Relaxed structures: P42/nmc ZrO2(001) on Fd-3m Ca2Ta2O7(110)

6 cells of ZrO2(001) on 1 of Ca2Ta2O7(110), with [100] along [1-10]; the film is strained by +2.4% and −3.5% in the plane and +0.5% along its normal. The learned potential PET-MAD placed the film on the substrate, for up to three pairs of terminations. DFT then relaxed up to 6 Å on each side of the interface, with the rest of the substrate held and the rest of the film rigid, and the same atoms of each slab alone.

The interface (20 Ca, 154 O, 20 Ta and 42 Zr atoms), relaxed in r2SCAN+rVV10:
236
Lattice="7.3624 0 0 0 10.412 0 0 0 51.2" pbc="T T F"
O 1.496 2.85 6.572
O 5.858 2.854 6.575
Ta 7.36 3.796 7.071
Ca 3.674 3.957 7.08
O 1.374 5.404 7.329
O 5.997 5.409 7.329
O 3.683 6.171 8.489
Ca 1.878 1.303 8.693
Ca 5.479 1.301 8.695
O 3.678 2.781 8.839
O 0.001 7.269 8.797
O 3.68 10.106 8.828
O 7.361 3.283 8.871
Ta 1.757 6.418 8.884
Ta 5.605 6.418 8.885
O 7.361 0.306 9.024
O 2.258 7.916 10.039
O 5.108 7.92 10.04
O 1.47 5.216 10.268
O 5.891 5.217 10.269
Ta 3.681 9.238 10.446
Ca 0 9.182 10.578
Ta 0 3.818 10.744
Ca 3.681 3.782 10.801
O 2.255 0.044 11.106
O 5.104 0.046 11.108
O 1.455 2.666 11.09
O 5.905 2.667 11.089
O 0 0.595 12.502
Ta 1.841 1.302 12.502
Ta 5.522 1.302 12.502
O 3.681 2.008 12.502
O 0 4.611 12.502
O 3.681 5.206 12.502
Ca 1.841 6.508 12.502
Ca 5.522 6.508 12.502
O 0 7.809 12.502
O 3.681 8.404 12.502
O 2.261 0 13.922
O 5.101 0 13.922
O 1.42 2.603 13.922
O 5.943 2.603 13.922
Ta 0 3.905 14.343
Ca 3.681 3.905 14.343
Ca 0 9.111 14.343
Ta 3.681 9.111 14.343
O 1.42 5.206 14.764
O 5.943 5.206 14.764
O 2.261 7.809 14.764
O 5.101 7.809 14.764
O 0 0 16.183
Ca 1.841 1.302 16.183
Ca 5.522 1.302 16.183
O 3.681 2.603 16.183
O 0 3.198 16.183
O 3.681 5.801 16.183
Ta 1.841 6.508 16.183
Ta 5.522 6.508 16.183
O 0 7.214 16.183
O 3.681 9.817 16.183
O 1.42 5.206 17.603
O 5.943 5.206 17.603
O 2.261 7.809 17.603
O 5.101 7.809 17.603
Ta 0 3.905 18.024
Ca 3.681 3.905 18.024
Ca 0 9.111 18.024
Ta 3.681 9.111 18.024
O 2.261 0 18.445
O 5.101 0 18.445
O 1.42 2.603 18.445
O 5.943 2.603 18.445
O -0.001 0.619 19.845
Ta 1.852 1.254 19.847
Ta 5.51 1.259 19.831
O 3.68 2.038 19.843
O 3.686 5.24 19.839
Ca 1.895 6.625 19.817
Ca 5.48 6.619 19.828
O 7.343 4.623 19.886
O 0.004 7.832 19.858
O 3.695 8.45 19.856
O 2.286 0.04 21.261
O 5.094 0.043 21.262
O 1.418 2.624 21.286
O 5.929 2.626 21.272
Ca 3.673 3.793 21.536
Ta 7.355 3.809 21.651
Ca 0.016 9.14 21.762
Ta 3.696 9.181 21.905
O 1.512 5.206 22.06
O 5.86 5.22 22.108
O 2.21 7.894 22.139
O 5.179 7.91 22.192
O 0.018 0.256 23.297
Ca 5.481 1.218 23.426
Ta 1.795 6.44 23.406
O 3.694 2.687 23.458
Ta 5.601 6.444 23.465
O 3.693 9.994 23.539
Ca 1.907 1.206 23.577
O 7.284 3.349 23.564
O 0.028 7.236 23.606
O 3.687 6.396 23.82
O 1.515 5.241 24.851
O 5.844 5.333 24.979
Ca 3.673 3.689 25.368
Ta 0.067 3.944 25.403
O 1.423 2.768 25.953
O 5.948 3.05 26.245
O 3.716 1.776 26.898
O 6.197 8.448 26.871
O 2.536 8.939 26.892
O 0.075 5.166 26.981
O 3.594 5.301 27.04
O 0.025 0.717 27.229
Zr 0.621 9.083 27.69
Zr 1.942 1.699 27.83
Zr 5.543 5.283 27.812
Zr 4.368 8.654 27.755
Zr 5.59 1.737 27.877
Zr 1.849 5.376 28.072
O 4.883 10.378 28.595
O 1.418 3.426 28.743
O 1.278 7.199 28.65
O 5.196 3.642 28.843
O 4.99 6.905 28.824
O 1.616 0.083 29.088
O 7.122 5.321 29.548
O 6.823 1.789 29.647
O 3.443 1.851 29.55
O 7.001 8.869 29.579
O 3.077 5.274 29.738
O 3.433 8.666 29.65
Zr 3.704 0.062 30.522
Zr 0.105 7.101 30.526
Zr 3.765 3.522 30.619
Zr 0.06 3.564 30.562
Zr 0.123 0.115 30.672
Zr 3.796 6.992 30.678
O 5.525 0.065 31.533
O 1.879 3.501 31.547
O 5.589 3.586 31.572
O 5.639 7.004 31.564
O 1.873 7.053 31.554
O 1.953 0.092 31.659
O 0.083 8.804 32.147
O 0.077 1.797 32.162
O 3.772 1.877 32.154
O 0.098 5.254 32.151
O 3.767 5.294 32.182
O 3.767 8.678 32.185
Zr 1.926 1.817 33.154
Zr 5.607 1.817 33.154
Zr 1.926 5.288 33.154
Zr 5.607 5.288 33.154
Zr 1.926 8.758 33.154
Zr 5.607 8.758 33.154
O 1.926 0.082 34.236
O 5.607 0.082 34.236
O 1.926 3.553 34.236
O 5.607 3.553 34.236
O 1.926 7.024 34.236
O 5.607 7.024 34.236
O 0.085 1.817 34.73
O 3.767 1.817 34.73
O 0.085 5.288 34.73
O 3.767 5.288 34.73
O 0.085 8.759 34.73
O 3.767 8.759 34.73
Zr 0.085 0.082 35.812
Zr 3.766 0.082 35.812
Zr 0.085 3.552 35.812
Zr 3.766 3.552 35.812
Zr 0.085 7.023 35.812
Zr 3.766 7.023 35.812
O 1.926 0.082 36.824
O 5.607 0.082 36.824
O 1.926 3.553 36.824
O 5.607 3.553 36.824
O 1.926 7.023 36.824
O 5.607 7.023 36.824
O 0.085 1.817 37.372
O 3.766 1.817 37.372
O 0.085 5.288 37.372
O 3.766 5.288 37.372
O 0.085 8.758 37.372
O 3.766 8.758 37.372
Zr 1.926 1.817 38.383
Zr 5.607 1.817 38.383
Zr 1.926 5.288 38.383
Zr 5.607 5.288 38.383
Zr 1.926 8.758 38.383
Zr 5.607 8.758 38.383
O 1.929 0.082 39.438
O 5.61 0.082 39.438
O 1.929 3.553 39.438
O 5.61 3.553 39.438
O 1.929 7.024 39.438
O 5.61 7.024 39.438
O 0.081 1.819 40.014
O 3.762 1.819 40.014
O 0.081 5.289 40.014
O 3.762 5.289 40.014
O 0.081 8.76 40.014
O 3.762 8.76 40.014
Zr 0.056 0.083 41.067
Zr 3.737 0.083 41.067
Zr 0.056 3.554 41.067
Zr 3.737 3.554 41.067
Zr 0.056 7.025 41.067
Zr 3.737 7.025 41.067
O 1.9 0.088 42.004
O 5.581 0.088 42.004
O 1.9 3.559 42.004
O 5.581 3.559 42.004
O 1.9 7.03 42.004
O 5.581 7.03 42.004
O 0.059 1.824 42.745
O 3.741 1.824 42.745
O 0.059 5.295 42.745
O 3.741 5.295 42.745
O 0.059 8.765 42.745
O 3.741 8.765 42.745
Zr 1.9 1.821 43.648
Zr 5.581 1.821 43.648
Zr 1.9 5.292 43.648
Zr 5.581 5.292 43.648
Zr 1.9 8.762 43.648
Zr 5.581 8.762 43.648
O 1.899 0.087 44.654
O 5.58 0.087 44.654
O 1.899 3.558 44.654
O 5.58 3.558 44.654
O 1.899 7.028 44.654
O 5.58 7.028 44.654

The strained slab of P42/nmc ZrO2(001) alone (84 O and 42 Zr atoms), relaxed in r2SCAN+rVV10:
126
Lattice="7.3624 0 0 0 10.412 0 0 0 32" pbc="T T F"
O 2.691 5.059 7.122
O 6.372 5.056 7.122
O 2.696 8.989 7.122
O 6.377 8.986 7.121
O 0.084 1.817 7.207
O 3.765 1.827 7.207
Zr 0.808 5.176 7.981
Zr 4.488 5.174 7.982
Zr 0.812 8.873 7.981
Zr 4.494 8.871 7.981
Zr 1.961 1.819 8.097
Zr 5.642 1.82 8.098
O 1.125 7.024 8.746
O 4.806 7.022 8.746
O 1.327 0.124 9.048
O 5.004 0.125 9.043
O 1.323 3.512 9.046
O 5.008 3.513 9.051
O 3.368 5.267 9.844
O 7.052 5.269 9.844
O 3.373 8.779 9.843
O 7.051 8.78 9.843
O 3.135 1.819 9.927
O 6.816 1.817 9.927
Zr 0.098 7.024 10.79
Zr 3.779 7.023 10.79
Zr 0.08 0.095 10.855
Zr 3.76 0.096 10.854
Zr 0.079 3.54 10.855
Zr 3.761 3.54 10.856
O 1.914 7.024 11.724
O 5.595 7.024 11.724
O 1.898 0.067 11.829
O 5.578 0.067 11.828
O 1.896 3.569 11.829
O 5.579 3.569 11.83
O 0.095 1.817 12.405
O 3.776 1.818 12.405
O 0.086 5.31 12.403
O 3.767 5.309 12.403
O 0.086 8.738 12.403
O 3.767 8.738 12.403
Zr 1.93 1.817 13.39
Zr 5.611 1.817 13.39
Zr 1.93 5.287 13.39
Zr 5.611 5.287 13.39
Zr 1.93 8.758 13.39
Zr 5.611 8.758 13.39
O 1.93 0.082 14.472
O 5.611 0.082 14.472
O 1.93 3.553 14.472
O 5.611 3.553 14.472
O 1.93 7.023 14.472
O 5.611 7.023 14.472
O 0.089 1.817 14.965
O 3.77 1.817 14.965
O 0.089 5.287 14.965
O 3.77 5.287 14.965
O 0.089 8.758 14.965
O 3.77 8.758 14.965
Zr 0.089 0.081 16.047
Zr 3.77 0.081 16.047
Zr 0.089 3.552 16.047
Zr 3.77 3.552 16.047
Zr 0.089 7.023 16.047
Zr 3.77 7.023 16.047
O 1.93 0.082 17.059
O 5.611 0.082 17.059
O 1.93 3.552 17.059
O 5.611 3.552 17.059
O 1.93 7.023 17.059
O 5.611 7.023 17.059
O 0.089 1.817 17.607
O 3.77 1.817 17.607
O 0.089 5.287 17.607
O 3.77 5.287 17.607
O 0.089 8.758 17.607
O 3.77 8.758 17.607
Zr 1.93 1.817 18.619
Zr 5.611 1.817 18.619
Zr 1.93 5.287 18.619
Zr 5.611 5.287 18.619
Zr 1.93 8.758 18.619
Zr 5.611 8.758 18.619
O 1.932 0.082 19.673
O 5.614 0.082 19.673
O 1.932 3.553 19.673
O 5.614 3.553 19.673
O 1.932 7.023 19.673
O 5.614 7.023 19.673
O 0.084 1.818 20.249
O 3.765 1.818 20.249
O 0.084 5.289 20.249
O 3.765 5.289 20.249
O 0.084 8.76 20.249
O 3.765 8.76 20.249
Zr 0.059 0.083 21.302
Zr 3.741 0.083 21.302
Zr 0.059 3.554 21.302
Zr 3.741 3.554 21.302
Zr 0.059 7.024 21.302
Zr 3.741 7.024 21.302
O 1.903 0.088 22.239
O 5.585 0.088 22.239
O 1.903 3.558 22.239
O 5.585 3.558 22.239
O 1.903 7.029 22.239
O 5.585 7.029 22.239
O 0.063 1.824 22.981
O 3.744 1.824 22.981
O 0.063 5.294 22.981
O 3.744 5.294 22.981
O 0.063 8.765 22.981
O 3.744 8.765 22.981
Zr 1.904 1.821 23.884
Zr 5.585 1.821 23.884
Zr 1.904 5.291 23.884
Zr 5.585 5.291 23.884
Zr 1.904 8.762 23.884
Zr 5.585 8.762 23.884
O 1.903 0.087 24.889
O 5.584 0.087 24.889
O 1.903 3.557 24.889
O 5.584 3.557 24.889
O 1.903 7.028 24.889
O 5.584 7.028 24.889
